Relaxed crystal structures

Fe2TiSb (Fm-3m), relaxed in r2SCAN:
{"group": "Fm-3m", "cell": {"a": 6.065}, "sites": [["Fe", "8c", 0.25, 0.25, 0.25], ["Ti", "4a", 0, 0, 0], ["Sb", "4b", 0.5, 0.5, 0.5]]}

Fe2TiSn (Fm-3m), no spin, relaxed in r2SCAN:
{"group": "Fm-3m", "cell": {"a": 5.99}, "sites": [["Fe", "8c", 0.25, 0.25, 0.25], ["Ti", "4a", 0, 0, 0], ["Sn", "4b", 0.5, 0.5, 0.5]]}

Ti2FeRh (Fm-3m), relaxed in r2SCAN:
{"group": "Fm-3m", "cell": {"a": 6.094}, "sites": [["Ti", "8c", 0.25, 0.25, 0.25], ["Fe", "4a", 0, 0, 0], ["Rh", "4b", 0.5, 0.5, 0.5]]}

Mn2TiGe (Fm-3m), relaxed in r2SCAN:
{"group": "Fm-3m", "cell": {"a": 6.075}, "sites": [["Mn", "8c", 0.25, 0.25, 0.25], ["Ti", "4a", 0, 0, 0], ["Ge", "4b", 0.5, 0.5, 0.5]]}
